Relaxed structures from a DFT study of an O vacancy holding one H in amorphous In-Ga-Zn oxide (In:Ga:Zn = 1:4:1)

They can include metastable forms and reference structures, such as a clean host or a free molecule. Learned potentials proposed many of the starting structures, and made any amorphous part.

A periodic cell (Ga48HIn12O101Zn12, charge -1), relaxed in HSE06:
174
Lattice="12.8 0 0 0 12.8 0 0 0 12.8" pbc="T T T"
O 8.532 0.04 0.078
O 7.433 4.593 0.189
O 5.459 0.117 0.276
O 0.023 3.945 0.338
Zn 11.93 5.687 0.26
O 2.733 6 0.317
O 4.879 3.906 0.377
O 11.077 10.786 0.351
O 8.408 9.954 0.459
O 11.741 1.269 0.571
Ga 5.366 2 0.571
O 9.553 2.988 0.633
Ga 1.727 10.728 0.595
In 6.969 11.472 0.678
Zn 1.698 7.653 0.805
Ga 2.672 0.844 1.211
O 10.284 5.609 1.185
Zn 1.47 4.701 1.316
Ga 4.33 8.841 1.313
Zn 8.79 1.362 1.415
O 10.789 8.409 1.402
O 7.889 6.935 1.461
O 2.57 9.21 1.63
O 2.906 11.903 1.644
O 6.826 2.191 1.744
In 4.258 5.399 1.723
O 0.378 6.483 1.699
Ga 9.791 10.005 1.688
O 5.718 10.008 1.798
O 4.112 1.692 2.034
Ga 7.095 4.079 1.965
O 4.989 7.286 2.007
O 1.447 1.881 2.112
Ga 10.1 4.024 2.056
Ga 9.584 7.16 2.09
Ga 12.416 1.802 2.205
O 0.564 11.067 2.289
Zn 6.774 8.065 2.525
O 7.166 12.12 2.672
O 2.678 4.435 2.839
O 11.599 3.325 2.889
O 8.779 8.862 3.024
O 10.106 11.274 2.999
O 8.565 4.131 3.074
O 5.701 4.614 3.054
In 5.698 0.958 3.262
O 9.424 1.204 3.26
Ga 12.4 6.893 3.3
Ga 2.097 11.51 3.256
Ga 11.893 11.486 3.291
O 12.059 0.563 3.522
Ga 6.083 10.673 3.616
O 10.549 6.62 3.651
O 0.189 8.557 3.812
In 2.659 2.41 3.877
Ga 8.535 12.511 4.027
O 6.104 8.883 4.2
O 4.943 12.023 4.152
Zn 8.438 2.712 4.404
O 3.085 7.343 4.436
O 2.835 10.284 4.388
O 2.139 0.17 4.468
Zn 12.359 4.072 4.496
Zn 2.287 5.545 4.47
O 0.373 5.792 4.537
Ga 1.93 8.726 4.531
O 4.643 2.383 4.636
O 7.244 1.138 4.686
Ga 5.234 4.264 4.844
Ga 8.791 9.428 4.775
Ga 10.918 1.183 4.851
O 7.681 10.95 4.874
O 12.679 11.066 4.916
O 1.127 3.08 5.104
O 10.203 2.789 5.393
Ga 9.932 6.706 5.402
In 4.91 7.764 5.421
Ga 12.182 9.14 5.423
O 10.488 9.753 5.415
O 5.941 5.968 5.563
O 9.729 12.786 5.636
O 6.795 3.562 5.747
O 3.56 4.662 5.708
O 8.472 7.785 5.697
Ga 0.722 12.501 5.711
In 3.724 11.697 5.826
O 9.144 5.187 6.107
O 12.442 1.124 6.155
O 11.484 7.333 6.151
O 1.044 8.885 6.243
In 6.053 1.638 6.351
Ga 7.32 5.187 6.485
O 5.254 10.366 6.468
O 11.966 4.373 6.638
Ga 0.331 2.784 6.808
Ga 6.964 11.055 6.866
O 1.924 11.77 6.922
O 4.396 0.517 6.99
Ga 10.04 3.738 6.972
Ga 12.551 6.129 7.043
O 3.755 8.311 7.114
O 7.29 0.022 7.209
O 8.485 10.017 7.188
Zn 10.448 10.52 7.243
Ga 9.028 0.592 7.253
O 1.599 6.293 7.251
Ga 2.883 4.879 7.41
Ga 8.029 8.261 7.497
Ga 2.023 8.094 7.612
O 12.043 11.561 7.69
O 8.772 2.375 7.779
O 6.274 7.832 7.781
O 1.741 3.424 7.889
Ga 5.093 9.289 8.085
O 7.308 5.243 8.327
Ga 0.933 10.971 8.253
O 5.868 2.243 8.422
O 11.91 2.344 8.391
H 9.955 12.75 8.39
O 10.137 4.613 8.637
O 9.128 7.388 8.64
Ga 4.473 1.007 8.739
O 12.233 6.923 8.736
O 6.398 10.551 8.67
O 3.913 5.386 8.79
Zn 5.657 6.138 8.863
O 1.609 9.386 8.905
In 10.893 8.594 8.957
In 11.909 0.367 9.095
Ga 7.504 2.274 9.264
Ga 8.81 5.719 9.341
Ga 11.449 3.741 9.531
O 3.025 1.726 9.606
O 0.859 12.19 9.604
Ga 1.533 3.142 9.743
O 4.461 8.922 9.778
O 0.239 4.571 9.927
O 7.82 0.59 10.001
Ga 6.74 11.751 9.968
O 5.006 12.608 10.029
Ga 0.373 6.407 10.214
O 2.076 7.098 10.35
O 8.457 11.04 10.548
O 7.758 3.463 10.63
O 0.486 1.936 10.779
In 2.595 9.14 10.82
O 5.574 5.701 10.92
O 10.916 0.056 10.967
O 2.67 3.893 11.043
O 10.272 8.799 11.011
Zn 1.658 0.184 11.084
O 10.728 3.253 11.131
In 3.498 5.802 11.08
Ga 3.714 2.429 11.179
O 9.05 5.709 11.158
Ga 5.617 8.995 11.216
Ga 9.094 12.671 11.168
O 7.274 8.232 11.286
O 5.505 2.349 11.424
Ga 8.659 9.478 11.485
O 5.973 10.81 11.591
Ga 6.177 4.117 11.664
O 12.304 6.928 11.708
O 2.982 11.024 11.752
Ga 4.471 12.085 11.755
Ga 9.086 3.963 11.91
Ga 12.172 2.601 12.115
O 3.081 1.026 12.222
O 4.237 8.444 12.283
Zn 7.77 6.624 12.374
In 11.761 8.863 12.413
O 1.02 9.223 12.361
O 0.779 12.195 12.629
Ga 11.781 12.343 12.593

A periodic cell (Ga48HIn12O101Zn12, charge +1), relaxed in r2SCAN:
174
Lattice="12.8 0 0 0 12.8 0 0 0 12.8" pbc="T T T"
O 8.485 0.015 0.174
O 7.489 4.544 0.196
O 5.453 0.115 0.285
Zn 11.947 5.715 0.256
O 8.44 9.913 0.348
O 4.928 3.927 0.407
O 12.795 3.948 0.383
O 2.712 5.988 0.353
O 11.089 10.757 0.352
Ga 1.75 10.732 0.47
O 11.818 1.239 0.639
Ga 5.395 2.005 0.574
O 9.634 2.951 0.635
In 6.946 11.41 0.662
Zn 1.694 7.657 0.86
Ga 2.702 0.874 1.186
O 10.307 5.572 1.198
Zn 1.457 4.684 1.346
O 10.762 8.366 1.306
Ga 4.316 8.819 1.296
Zn 8.743 1.409 1.413
O 7.854 6.844 1.434
O 2.905 11.903 1.546
O 2.568 9.254 1.625
Ga 9.793 9.993 1.623
O 6.844 2.187 1.772
In 4.251 5.391 1.765
O 0.373 6.487 1.759
O 5.715 9.968 1.789
O 4.127 1.713 2.035
Ga 7.108 4.1 1.98
Ga 9.57 7.124 2.039
O 1.496 1.905 2.13
Ga 10.131 3.991 2.079
O 4.957 7.289 2.064
Ga 12.486 1.783 2.26
O 0.552 11.135 2.309
Zn 6.759 8.037 2.451
O 7.15 12.049 2.682
O 2.643 4.449 2.897
O 8.721 8.838 2.881
O 10.083 11.3 2.942
O 11.586 3.257 2.989
O 8.587 4.093 3.094
O 5.715 4.606 3.089
Ga 2.186 11.444 3.164
In 5.698 0.936 3.273
O 9.397 1.16 3.262
Ga 12.389 6.967 3.344
Ga 11.87 11.437 3.327
O 12.117 0.556 3.617
Ga 6.063 10.643 3.606
O 10.545 6.651 3.663
In 2.706 2.441 3.902
O 0.153 8.622 3.897
Ga 8.505 12.434 3.986
O 4.904 11.978 4.12
O 6.226 8.864 4.198
O 2.218 0.143 4.402
O 3.122 7.348 4.431
O 2.802 10.267 4.413
Zn 8.343 2.792 4.516
Zn 12.408 4.106 4.506
Zn 2.32 5.581 4.52
Ga 10.724 1.235 4.604
Ga 1.912 8.688 4.577
Ga 8.672 9.307 4.636
O 7.277 1.084 4.698
O 4.692 2.349 4.669
O 0.368 5.884 4.679
Ga 5.261 4.241 4.879
O 7.736 10.927 4.927
O 1.082 2.982 5.134
O 10.419 9.628 5.148
O 12.499 11.126 5.069
Ga 9.93 6.72 5.414
In 4.962 7.778 5.423
O 10.154 2.724 5.469
O 5.934 5.942 5.612
Ga 12.15 9.182 5.611
Ga 0.852 12.478 5.551
O 3.562 4.59 5.709
O 8.425 7.758 5.697
O 9.86 12.732 5.718
O 6.845 3.547 5.786
In 3.746 11.612 5.854
O 9.17 5.177 6.1
O 12.588 1.055 6.281
O 11.401 7.408 6.299
O 1.077 8.783 6.279
In 6.123 1.576 6.394
O 5.359 10.348 6.435
Ga 7.35 5.209 6.516
O 11.991 4.42 6.583
Zn 10.268 10.957 6.553
Ga 12.683 6.178 6.846
H 11.924 0.673 6.875
Ga 0.38 2.888 6.89
Ga 7.071 11.067 6.91
O 1.823 11.675 6.911
O 4.435 0.43 6.994
Ga 10.088 3.761 7.016
O 3.786 8.357 7.107
O 1.71 6.256 7.229
O 7.469 0.028 7.274
O 8.642 10.055 7.309
Ga 2.991 4.866 7.449
Ga 9.215 0.629 7.465
Ga 8.066 8.312 7.487
O 11.816 10.114 7.628
Ga 2.078 8.056 7.675
O 6.328 7.858 7.775
O 8.795 2.432 7.861
O 1.821 3.437 7.936
Ga 5.133 9.305 8.08
Ga 0.769 10.806 8.172
O 11.91 2.458 8.349
O 5.833 2.233 8.427
O 7.368 5.325 8.357
O 10.211 4.734 8.634
O 12.458 7.069 8.644
O 9.239 7.467 8.601
Ga 4.439 0.975 8.731
O 6.428 10.569 8.669
O 4.013 5.382 8.831
In 11.01 8.527 8.794
Zn 5.715 6.217 8.918
O 1.652 9.38 8.94
In 11.412 0.417 9.127
Ga 7.474 2.322 9.29
O 0.389 12.164 9.35
Ga 8.865 5.784 9.363
O 2.928 1.585 9.612
Ga 11.47 3.812 9.556
Ga 1.519 3.158 9.778
O 4.527 8.85 9.763
O 0.272 4.618 9.933
O 7.795 0.646 10.038
Ga 6.728 11.782 9.977
O 4.994 12.608 10.038
Ga 0.42 6.44 10.202
O 2.138 7.061 10.345
O 8.462 11.114 10.521
O 7.767 3.515 10.638
O 10.442 9.092 10.733
Zn 1.466 0.185 10.828
O 0.445 1.96 10.786
In 2.664 9.08 10.817
O 2.722 3.851 11.038
O 5.655 5.759 10.986
O 10.82 0.198 11.127
O 10.731 3.287 11.134
In 3.556 5.777 11.133
Ga 3.699 2.335 11.157
O 9.087 5.769 11.177
O 7.365 8.238 11.17
Ga 5.68 8.982 11.202
Ga 9.013 12.732 11.26
O 5.497 2.347 11.42
Ga 8.734 9.513 11.355
O 12.213 6.919 11.633
O 5.962 10.806 11.582
Ga 6.196 4.117 11.676
O 2.992 10.968 11.703
Ga 4.426 12.106 11.767
Ga 9.109 3.999 11.94
O 3.03 0.939 12.175
Ga 12.135 2.59 12.159
Zn 7.716 6.634 12.332
O 4.305 8.384 12.276
In 11.778 8.877 12.34
O 1.05 9.149 12.35
O 0.739 12.085 12.401
Ga 11.769 12.336 12.63

A periodic cell (Ga48HIn12O101Zn12, charge +1), relaxed in HSE06:
174
Lattice="12.8 0 0 0 12.8 0 0 0 12.8" pbc="T T T"
O 8.461 0.025 0.157
O 7.503 4.547 0.195
O 5.439 0.103 0.281
Zn 11.942 5.722 0.27
O 11.088 10.765 0.348
O -0.001 3.955 0.386
O 2.734 5.982 0.351
O 8.44 9.942 0.357
O 4.978 3.931 0.454
Ga 1.768 10.724 0.452
O 11.837 1.239 0.628
Ga 5.386 1.99 0.578
O 9.632 2.95 0.626
In 6.938 11.418 0.663
Zn 1.7 7.657 0.838
Ga 2.696 0.869 1.182
O 10.312 5.577 1.222
Zn 1.463 4.706 1.34
O 10.753 8.378 1.3
Ga 4.323 8.818 1.282
Zn 8.724 1.415 1.403
O 7.869 6.871 1.425
O 2.88 11.904 1.549
O 2.577 9.253 1.598
Ga 9.794 10.001 1.625
O 6.827 2.173 1.777
In 4.256 5.393 1.771
O 0.378 6.503 1.756
O 5.717 9.967 1.784
O 4.122 1.697 2.03
Ga 7.078 4.083 1.965
Ga 9.574 7.136 2.045
O 1.492 1.888 2.141
Ga 10.116 3.988 2.072
O 4.956 7.288 2.05
Ga 12.48 1.78 2.258
O 0.534 11.134 2.331
Zn 6.759 8.043 2.451
O 7.128 12.051 2.681
O 2.653 4.445 2.891
O 8.724 8.843 2.891
O 11.571 3.248 2.983
O 10.083 11.288 2.957
O 8.567 4.072 3.072
O 5.715 4.618 3.1
Ga 2.161 11.456 3.166
In 5.678 0.934 3.281
O 9.369 1.145 3.26
Ga 12.394 6.96 3.346
Ga 11.864 11.444 3.351
O 12.091 0.564 3.616
Ga 6.052 10.639 3.6
O 10.547 6.671 3.666
In 2.695 2.442 3.897
O 0.158 8.611 3.907
Ga 8.476 12.433 3.982
O 4.905 11.977 4.125
O 6.19 8.867 4.197
O 2.205 0.14 4.409
O 3.111 7.353 4.431
O 2.794 10.28 4.406
Zn 8.326 2.793 4.511
Zn 12.413 4.088 4.504
Zn 2.312 5.578 4.513
Ga 10.692 1.233 4.587
Ga 1.914 8.701 4.569
Ga 8.698 9.323 4.638
O 7.252 1.089 4.695
O 4.672 2.359 4.659
O 0.364 5.861 4.653
Ga 5.252 4.244 4.88
O 7.734 10.923 4.917
O 1.095 2.987 5.142
O 12.494 11.133 5.091
O 10.436 9.624 5.166
Ga 9.936 6.73 5.413
In 4.949 7.758 5.398
O 10.144 2.72 5.467
O 5.937 5.946 5.614
Ga 12.16 9.166 5.612
Ga 0.862 12.466 5.575
O 3.565 4.615 5.717
O 8.44 7.774 5.697
O 9.862 12.738 5.724
O 6.83 3.548 5.791
In 3.751 11.614 5.849
O 9.169 5.185 6.095
O 12.623 1.054 6.3
O 11.421 7.392 6.287
O 1.091 8.805 6.274
In 6.116 1.577 6.392
Ga 7.349 5.208 6.512
O 5.355 10.37 6.452
O 11.995 4.409 6.597
Zn 10.288 10.957 6.565
H 11.925 0.697 6.861
Ga 0.39 2.881 6.897
Ga 12.665 6.166 6.895
Ga 7.071 11.075 6.91
O 1.84 11.659 6.92
O 4.435 0.438 6.984
Ga 10.082 3.765 7.005
O 3.815 8.34 7.092
O 1.693 6.272 7.239
O 7.47 0.037 7.255
O 8.638 10.065 7.294
Ga 2.981 4.882 7.449
Ga 9.211 0.636 7.452
Ga 8.078 8.323 7.485
Ga 2.102 8.068 7.644
O 11.823 10.099 7.658
O 6.353 7.863 7.802
O 8.803 2.431 7.864
O 1.819 3.454 7.943
Ga 5.153 9.301 8.074
Ga 0.779 10.794 8.178
O 7.383 5.332 8.349
O 5.843 2.219 8.423
O 11.931 2.437 8.366
O 10.216 4.719 8.628
O 9.26 7.477 8.591
Ga 4.444 0.967 8.723
O 12.425 7.055 8.67
O 6.439 10.576 8.666
O 4.001 5.407 8.823
In 11.016 8.537 8.832
Zn 5.722 6.201 8.921
O 1.668 9.363 8.931
In 11.405 0.392 9.116
Ga 7.48 2.307 9.288
Ga 8.885 5.792 9.342
O 0.384 12.158 9.341
O 2.938 1.587 9.598
Ga 11.473 3.794 9.552
Ga 1.517 3.17 9.781
O 4.531 8.875 9.756
O 0.264 4.621 9.935
O 7.807 0.632 10.025
Ga 6.736 11.778 9.977
O 5.003 12.611 10.034
Ga 0.413 6.44 10.219
O 2.129 7.056 10.386
O 8.468 11.11 10.525
O 7.752 3.481 10.652
Zn 1.45 0.191 10.825
O 0.466 1.976 10.801
In 2.674 9.074 10.81
O 10.441 9.089 10.755
O 2.735 3.847 11.029
O 5.633 5.731 10.984
O 10.823 0.185 11.116
Ga 3.688 2.319 11.147
O 10.74 3.287 11.134
In 3.55 5.768 11.125
O 9.079 5.747 11.155
O 7.368 8.249 11.187
Ga 5.685 8.991 11.192
Ga 9.017 12.724 11.258
O 5.472 2.355 11.447
Ga 8.734 9.521 11.373
O 12.211 6.93 11.646
O 5.972 10.811 11.577
Ga 6.196 4.112 11.694
O 3.004 10.958 11.696
Ga 4.431 12.099 11.754
Ga 9.102 3.981 11.924
O 3.022 0.938 12.174
Ga 12.144 2.602 12.162
Zn 7.742 6.631 12.331
O 4.314 8.396 12.264
O 1.047 9.154 12.334
In 11.781 8.886 12.353
O 0.741 12.07 12.393
Ga 11.777 12.335 12.623

A periodic cell (Ga48HIn12O101Zn12, charge +1), relaxed in r2SCAN:
174
Lattice="12.8 0 0 0 12.8 0 0 0 12.8" pbc="T T T"
O 5.514 0.131 0.246
Zn 11.947 5.726 0.242
O 8.593 12.772 0.244
O 7.461 4.561 0.258
O 2.734 5.953 0.31
O 8.452 9.893 0.33
O 11.092 10.775 0.281
O 4.871 3.815 0.355
O 12.771 3.961 0.417
Ga 1.738 10.741 0.477
Ga 5.382 1.968 0.606
O 11.77 1.233 0.664
O 9.605 2.956 0.702
In 6.987 11.418 0.68
Zn 1.726 7.646 0.823
Ga 2.667 0.875 1.188
O 10.307 5.574 1.192
Zn 1.472 4.675 1.325
O 10.802 8.392 1.287
Ga 4.324 8.818 1.294
O 7.89 6.899 1.382
Zn 8.844 1.346 1.525
O 2.573 9.234 1.62
Ga 9.82 10.021 1.589
O 2.896 11.907 1.551
In 4.28 5.365 1.72
O 0.401 6.49 1.735
O 6.858 2.15 1.794
O 5.728 9.975 1.777
Ga 7.161 4.041 2.032
Ga 9.596 7.16 2
O 4.989 7.266 2.017
O 4.116 1.668 2.079
O 1.459 1.907 2.12
Ga 10.154 4.014 2.121
Ga 12.438 1.76 2.301
O 0.545 11.144 2.28
Zn 6.778 8.056 2.413
O 7.193 12.056 2.713
O 2.669 4.442 2.874
O 8.744 8.855 2.858
O 10.095 11.305 2.924
O 11.61 3.287 3.046
O 5.717 4.562 3.059
O 8.62 4.077 3.165
Ga 2.155 11.465 3.174
In 5.721 0.924 3.319
Ga 12.424 7.021 3.301
Ga 11.873 11.456 3.315
O 9.47 1.209 3.432
O 10.59 6.693 3.616
Ga 6.075 10.654 3.598
O 12.102 0.548 3.653
In 2.757 2.39 3.867
O 0.185 8.66 3.874
O 4.89 11.962 4.097
Ga 8.542 12.466 4.074
O 6.251 8.872 4.167
O 2.194 0.143 4.41
Zn 12.672 4.154 4.367
O 3.19 7.371 4.406
O 2.8 10.261 4.386
Zn 8.39 2.689 4.538
Zn 2.436 5.598 4.49
Ga 1.942 8.674 4.561
Ga 8.647 9.343 4.603
O 4.722 2.351 4.696
O 0.463 5.958 4.653
O 7.25 1.048 4.777
Ga 5.303 4.231 4.874
Ga 10.895 1.157 4.956
O 7.723 10.934 4.961
O 1.194 2.992 5.12
O 10.411 9.578 5.148
O 12.514 11.13 5.051
Ga 9.958 6.888 5.339
In 5.016 7.789 5.428
O 6.005 5.952 5.539
Ga 12.186 9.239 5.59
Ga 0.78 12.574 5.585
O 3.628 4.623 5.718
O 8.4 7.803 5.677
O 6.88 3.54 5.808
In 3.713 11.578 5.82
O 9.788 12.639 5.762
O 9.966 2.528 5.854
O 9.228 5.293 5.986
O 12.449 1.07 6.27
O 11.447 7.429 6.262
O 1.096 8.725 6.263
O 5.357 10.334 6.433
In 6.095 1.593 6.478
O 12.129 4.439 6.508
Ga 7.401 5.217 6.466
Zn 10.248 10.912 6.567
Ga 12.792 6.246 6.73
Ga 0.422 2.75 6.846
Ga 10.341 4.054 6.765
O 4.38 0.384 6.949
Ga 7.064 11.057 6.926
O 1.792 11.695 6.893
O 3.805 8.346 7.099
O 1.767 6.252 7.241
O 7.417 0.017 7.342
O 8.642 10.042 7.36
Ga 9.147 0.649 7.536
Ga 3.011 4.83 7.45
Ga 8.075 8.298 7.49
O 11.825 10.098 7.597
Ga 2.108 8.059 7.689
O 6.334 7.845 7.761
O 1.845 3.396 7.909
Ga 5.131 9.291 8.082
O 8.342 2.279 8.225
Ga 0.761 10.82 8.155
O 7.376 5.332 8.305
O 12.077 2.454 8.439
O 5.578 2.169 8.488
H 8.925 3.004 8.507
O 9.286 7.383 8.529
O 10.064 4.464 8.575
O 12.459 7.048 8.6
Ga 4.255 0.829 8.695
O 6.421 10.532 8.681
O 4.033 5.386 8.825
In 11.022 8.51 8.76
In 11.409 0.442 8.946
Zn 5.731 6.216 8.9
O 1.664 9.401 8.926
Ga 8.853 5.737 9.336
O 0.328 12.158 9.326
O 2.788 1.457 9.639
Ga 11.456 3.771 9.572
Ga 6.974 2.154 9.701
Ga 1.441 3.131 9.742
O 4.527 8.824 9.764
O 0.235 4.628 9.918
Ga 6.684 11.7 10.031
O 4.905 12.524 10.019
Ga 0.411 6.445 10.169
O 7.597 0.547 10.299
O 2.129 7.074 10.306
O 8.485 11.078 10.503
O 7.723 3.508 10.705
O 10.438 9.033 10.701
Zn 1.423 0.206 10.781
In 2.668 9.09 10.816
O 0.458 1.987 10.88
O 2.722 3.833 10.931
O 10.819 0.214 11.045
O 5.649 5.774 11.003
Ga 3.683 2.317 11.089
O 9.079 5.73 11.145
In 3.539 5.763 11.06
O 7.366 8.223 11.133
O 10.713 3.313 11.17
Ga 5.676 8.955 11.209
O 5.506 2.373 11.256
Ga 8.745 9.486 11.338
Ga 9.034 12.674 11.292
O 12.225 6.922 11.617
O 5.959 10.78 11.615
Ga 6.174 4.149 11.726
O 2.996 10.953 11.74
Ga 4.406 12.111 11.788
Ga 9.079 3.978 11.985
O 3.121 0.967 12.214
Ga 12.113 2.597 12.202
Zn 7.722 6.637 12.304
O 4.295 8.376 12.276
In 11.789 8.89 12.303
O 1.055 9.157 12.339
O 0.755 12.127 12.388
Ga 11.767 12.364 12.557

A periodic cell (Ga48HIn12O101Zn12, charge +1), relaxed in HSE06:
174
Lattice="12.8 0 0 0 12.8 0 0 0 12.8" pbc="T T T"
O 5.503 0.122 0.244
O 8.568 12.78 0.237
O 7.462 4.56 0.255
Zn 11.946 5.736 0.253
O 2.754 5.951 0.31
O 8.452 9.919 0.336
O 11.095 10.779 0.276
O 4.887 3.811 0.372
O 12.786 3.973 0.398
Ga 1.752 10.737 0.465
Ga 5.377 1.958 0.605
O 11.794 1.238 0.654
O 9.6 2.955 0.694
In 6.978 11.423 0.687
Zn 1.73 7.647 0.809
Ga 2.668 0.873 1.188
O 10.314 5.578 1.211
Zn 1.481 4.695 1.314
O 10.788 8.399 1.27
Ga 4.332 8.815 1.284
O 7.902 6.91 1.384
Zn 8.822 1.35 1.525
O 2.583 9.236 1.598
Ga 9.822 10.024 1.587
O 2.878 11.909 1.554
In 4.287 5.362 1.718
O 0.405 6.504 1.738
O 6.842 2.146 1.798
O 5.73 9.973 1.778
Ga 7.15 4.033 2.024
Ga 9.601 7.167 2.007
O 4.987 7.261 2.003
O 4.116 1.657 2.077
O 1.46 1.893 2.131
Ga 10.148 4.01 2.111
Ga 12.438 1.757 2.301
O 0.536 11.145 2.293
Zn 6.777 8.055 2.421
O 7.173 12.061 2.717
O 2.678 4.442 2.867
O 8.744 8.855 2.866
O 10.101 11.283 2.932
O 11.616 3.293 3.021
O 8.613 4.059 3.147
O 5.719 4.57 3.061
Ga 2.139 11.476 3.176
In 5.704 0.925 3.326
Ga 12.433 7.015 3.311
Ga 11.87 11.46 3.327
O 9.45 1.188 3.436
O 12.077 0.554 3.649
O 10.596 6.713 3.621
Ga 6.064 10.653 3.597
In 2.747 2.395 3.863
O 0.191 8.651 3.885
O 4.891 11.964 4.106
Ga 8.511 12.474 4.085
O 6.216 8.876 4.171
O 2.181 0.145 4.413
Zn 12.665 4.138 4.372
O 3.178 7.377 4.406
O 2.792 10.279 4.386
Zn 8.392 2.684 4.534
Zn 2.431 5.598 4.482
O 0.458 5.942 4.647
Ga 1.945 8.691 4.557
Ga 8.673 9.361 4.601
O 4.703 2.36 4.685
O 7.226 1.056 4.778
Ga 5.298 4.231 4.872
Ga 10.888 1.147 4.967
O 7.722 10.932 4.954
O 1.2 2.994 5.125
O 12.507 11.137 5.063
O 10.424 9.578 5.166
Ga 9.964 6.898 5.341
In 5.004 7.767 5.407
O 6.007 5.952 5.538
Ga 12.195 9.235 5.594
Ga 0.782 12.57 5.597
O 3.63 4.641 5.722
O 8.414 7.821 5.674
O 9.991 2.564 5.806
O 6.865 3.539 5.812
In 3.714 11.589 5.819
O 9.776 12.652 5.788
O 9.227 5.307 5.993
O 12.455 1.074 6.26
O 11.464 7.423 6.253
O 1.11 8.752 6.26
In 6.09 1.593 6.48
O 12.131 4.44 6.523
Ga 7.399 5.212 6.462
O 5.344 10.361 6.457
Zn 10.255 10.912 6.579
Ga 0.42 2.747 6.848
Ga 10.341 4.063 6.757
Ga 12.786 6.24 6.75
O 4.375 0.399 6.944
Ga 7.056 11.058 6.931
O 1.796 11.691 6.896
O 3.831 8.328 7.087
O 1.759 6.268 7.246
O 7.406 0.016 7.337
O 8.633 10.049 7.349
Ga 3 4.839 7.446
Ga 8.083 8.303 7.484
Ga 9.134 0.619 7.566
O 11.829 10.082 7.619
Ga 2.13 8.072 7.662
O 6.353 7.845 7.779
O 1.835 3.406 7.912
Ga 5.147 9.283 8.078
O 8.358 2.267 8.223
Ga 0.768 10.809 8.156
O 7.386 5.334 8.297
O 12.071 2.44 8.439
O 5.592 2.156 8.489
H 8.941 2.989 8.498
O 9.297 7.392 8.525
O 10.066 4.452 8.569
O 12.438 7.039 8.614
Ga 4.264 0.826 8.694
O 6.431 10.526 8.687
O 4.019 5.396 8.816
In 11.027 8.51 8.786
Zn 5.732 6.196 8.9
O 1.681 9.392 8.918
In 11.409 0.435 8.963
Ga 8.866 5.741 9.317
O 0.325 12.153 9.315
O 2.801 1.458 9.634
Ga 11.457 3.759 9.567
Ga 6.982 2.141 9.7
Ga 1.444 3.141 9.743
O 4.528 8.842 9.76
O 0.228 4.628 9.915
Ga 6.688 11.693 10.033
O 4.912 12.523 10.015
Ga 0.406 6.445 10.178
O 7.609 0.535 10.283
O 2.121 7.068 10.345
O 8.488 11.074 10.51
O 7.712 3.484 10.718
O 10.439 9.035 10.713
Zn 1.416 0.209 10.773
In 2.675 9.085 10.812
O 0.463 1.996 10.873
O 2.731 3.828 10.924
O 10.816 0.203 11.05
O 5.625 5.745 10.996
Ga 3.68 2.308 11.086
O 9.069 5.709 11.126
In 3.532 5.751 11.054
O 10.719 3.309 11.166
O 7.368 8.23 11.156
Ga 5.679 8.963 11.202
O 5.497 2.368 11.272
Ga 9.032 12.665 11.298
Ga 8.745 9.491 11.352
O 12.223 6.933 11.621
O 5.965 10.783 11.614
Ga 6.171 4.14 11.735
O 3.004 10.947 11.733
Ga 4.41 12.106 11.778
Ga 9.075 3.962 11.971
O 3.118 0.969 12.216
Ga 12.124 2.608 12.199
Zn 7.744 6.632 12.309
O 4.303 8.389 12.268
In 11.792 8.897 12.307
O 1.052 9.163 12.328
O 0.758 12.116 12.378
Ga 11.776 12.364 12.557
